Relaxed surfaces of WSSe (P63mc)

Miller indices refer to the conventional cell with roughly a = 3.2 Å, c = 12.7 Å. A slab's termination, or an adsorbate's site, needn't be the most stable one. Unless it was free, the lattice is the bulk crystal's, which may come from another functional.

A (0001) slab (2 S, 2 Se and 2 W atoms), relaxed in r2SCAN+rVV10 with the first 2 atoms held:
6
Lattice="3.2334 0 0 -1.6167 2.8002 0 0 0 24.3657" pbc="T T F"
Se 1.617 0.933 10.599
S 0 1.867 13.766
S 1.617 0.933 7.371
W 0 1.867 8.9
W 1.617 0.933 15.297
Se 0 1.867 16.994

A (11-20) slab (16 S, 16 Se and 16 W atoms), relaxed in r2SCAN+rVV10:
48
Lattice="5.6004 0 0 0 12.7925 0 0 0 27.6737" pbc="T T F"
S 4.175 2.898 6.612
Se 2.163 9.396 7.329
W 2.289 3.048 7.817
Se 0.959 4.875 8.743
Se 4.704 11.275 8.827
S 0.94 1.595 9.018
W 4.445 3.147 9.019
S 4.692 7.97 9.064
W 0.745 9.512 9.09
Se 3.755 4.985 10.486
Se 1.863 11.311 10.536
W 1.894 3.25 10.639
W 3.735 9.642 10.621
S 3.734 1.654 10.657
S 1.886 8.115 10.691
S 0.952 1.759 12.25
W 4.696 3.298 12.19
Se 0.963 5.001 12.177
Se 4.636 11.39 12.194
S 4.647 8.161 12.267
W 0.897 9.692 12.252
S 3.76 1.78 13.81
W 1.892 3.313 13.827
Se 3.77 5.01 13.815
W 3.709 9.71 13.847
S 1.84 8.176 13.863
Se 1.831 11.406 13.859
S 0.954 1.765 15.406
W 4.704 3.296 15.422
S 4.648 8.155 15.424
Se 0.965 4.994 15.48
W 0.904 9.694 15.484
Se 4.638 11.397 15.497
S 3.714 1.719 16.983
S 1.867 8.05 17.016
W 3.707 9.646 17.035
W 1.865 3.245 17.053
Se 3.737 4.915 17.138
Se 1.845 11.382 17.187
S 0.908 1.574 18.61
W 4.855 3.116 18.584
S 4.661 7.991 18.656
W 1.155 9.543 18.654
Se 0.896 4.879 18.846
Se 4.641 11.272 18.931
W 3.312 9.445 19.856
Se 3.437 2.999 20.345
S 1.426 9.295 21.061

A (10-15) slab (12 S, 12 Se and 12 W atoms), relaxed in r2SCAN+rVV10 with the first 12 atoms held:
36
Lattice="3.2334 0 0 1.6167 18.9652 0 0 0 24.9942" pbc="T T F"
S 1.617 14.578 11.148
W 1.617 7.16 11.332
S 1.617 4.751 11.462
W 3.233 16.298 11.647
Se 3.233 18.823 11.643
Se 3.233 8.996 11.958
S 3.233 12.511 13.036
W 3.233 5.093 13.221
S 3.233 2.683 13.351
W 1.617 14.231 13.536
Se 1.617 16.756 13.532
Se 1.617 6.929 13.847
Se 3.233 11.687 5.86
Se 1.617 2.883 6.221
S 1.617 18.579 7.305
W 1.617 10.948 7.525
S 1.617 8.694 7.638
W 1.617 1.278 7.854
S 3.233 16.615 9.272
W 3.233 9.181 9.436
Se 3.233 1.974 9.633
S 3.233 6.772 9.591
W 1.617 18.34 9.758
Se 1.617 11.108 9.955
S 1.617 10.412 14.757
S 1.617 0.535 15.067
W 1.617 3.003 15.1
W 3.233 12.143 15.415
Se 3.233 14.665 15.444
Se 3.233 4.823 15.757
W 3.233 0.853 16.795
W 1.617 10.038 16.979
S 3.233 8.419 17.384
Se 1.617 12.454 17.379
Se 1.617 2.561 17.674
S 1.617 18.082 18.009

A (10-13) slab (20 S, 20 Se and 20 W atoms), relaxed in r2SCAN+rVV10 with the first 22 atoms held:
60
Lattice="6.4668 0 0 1.6167 15.3043 0 0 0 26.4433" pbc="T T F"
Se 1.617 15.299 12.051
Se 4.85 15.299 12.051
W 1.617 5.457 12.288
W 4.85 5.457 12.288
Se 3.233 7.391 12.441
Se 6.467 7.391 12.441
S 3.233 11.063 12.619
S 6.467 11.063 12.619
W 1.617 12.853 12.678
W 4.85 12.853 12.678
S 1.617 3.154 13.009
S 4.85 3.154 13.009
Se 3.233 13.762 14.392
Se 6.467 13.762 14.392
W 3.233 3.92 14.629
W 6.467 3.92 14.629
Se 1.617 5.854 14.782
Se 4.85 5.854 14.782
S 1.617 9.526 14.96
S 4.85 9.526 14.96
W 3.233 11.316 15.019
W 6.467 11.316 15.019
Se 6.467 8.526 5.733
Se 1.616 1.487 6.298
Se 3.234 9.669 6.873
W 1.396 8.24 7.709
W 5.071 8.241 7.71
S 6.467 14.108 7.865
W 0.204 0.412 8.027
W 3.03 0.412 8.026
S 3.234 13.831 8
S 1.636 6.062 8.332
S 4.831 6.063 8.332
Se 4.85 1.521 9.418
Se 1.618 1.522 9.728
W 3.233 6.977 9.936
W 6.467 6.927 9.952
Se 1.582 8.969 10.008
Se 4.884 8.969 10.009
S 1.595 12.591 10.302
S 4.872 12.592 10.302
W 3.233 14.368 10.334
W 6.467 14.388 10.316
S 6.467 4.645 10.697
S 3.233 4.681 10.686
S 6.465 1.5 15.149
S 3.235 1.562 15.331
W 1.451 2.291 16.826
W 5.016 2.293 16.829
Se 1.608 12.185 16.784
Se 4.859 12.185 16.784
Se 3.233 4.075 17.218
Se 6.468 4.267 17.246
S 3.233 7.99 17.167
W 1.669 9.737 17.309
W 4.798 9.737 17.309
S 1.604 0.94 18.447
S 4.86 0.951 18.458
S 6.467 8.726 18.535
Se 3.233 10.531 19.091

A (10-13) slab (20 S, 20 Se and 20 W atoms), relaxed in r2SCAN+rVV10 with the first 22 atoms held:
60
Lattice="6.4668 0 0 1.6167 15.3043 0 0 0 26.4433" pbc="T T F"
Se 1.617 15.299 12.051
Se 4.85 15.299 12.051
W 1.617 5.457 12.288
W 4.85 5.457 12.288
Se 3.233 7.391 12.441
Se 6.467 7.391 12.441
S 3.233 11.063 12.619
S 6.467 11.063 12.619
W 1.617 12.853 12.678
W 4.85 12.853 12.678
S 1.617 3.154 13.009
S 4.85 3.154 13.009
Se 3.233 13.762 14.392
Se 6.467 13.762 14.392
W 3.233 3.92 14.629
W 6.467 3.92 14.629
Se 1.617 5.854 14.782
Se 4.85 5.854 14.782
S 1.617 9.526 14.96
S 4.85 9.526 14.96
W 3.233 11.316 15.019
W 6.467 11.316 15.019
Se 6.467 8.619 5.724
Se 1.616 1.489 6.299
Se 3.233 9.638 6.845
W 1.377 8.241 7.702
W 5.09 8.241 7.702
S 6.467 14.111 7.861
W 0.208 0.413 8.029
W 3.026 0.413 8.028
S 3.234 13.828 7.999
S 1.631 6.064 8.328
S 4.836 6.065 8.328
Se 4.85 1.525 9.413
Se 1.618 1.524 9.733
W 3.233 6.975 9.935
W 6.467 6.926 9.956
Se 1.584 8.967 10.002
Se 4.883 8.967 10.001
S 1.593 12.592 10.302
S 4.874 12.592 10.302
W 3.233 14.37 10.332
W 6.467 14.39 10.317
S 6.467 4.644 10.698
S 3.233 4.682 10.685
S 6.465 1.501 15.151
S 3.234 1.559 15.325
W 1.46 2.287 16.824
W 5.006 2.288 16.826
Se 1.606 12.184 16.786
Se 4.861 12.183 16.786
Se 3.233 4.076 17.219
Se 6.467 4.256 17.245
S 3.233 7.996 17.172
W 1.657 9.737 17.308
W 4.81 9.736 17.308
S 1.598 0.929 18.444
S 4.865 0.934 18.449
S 6.467 8.704 18.533
Se 3.233 10.526 19.086
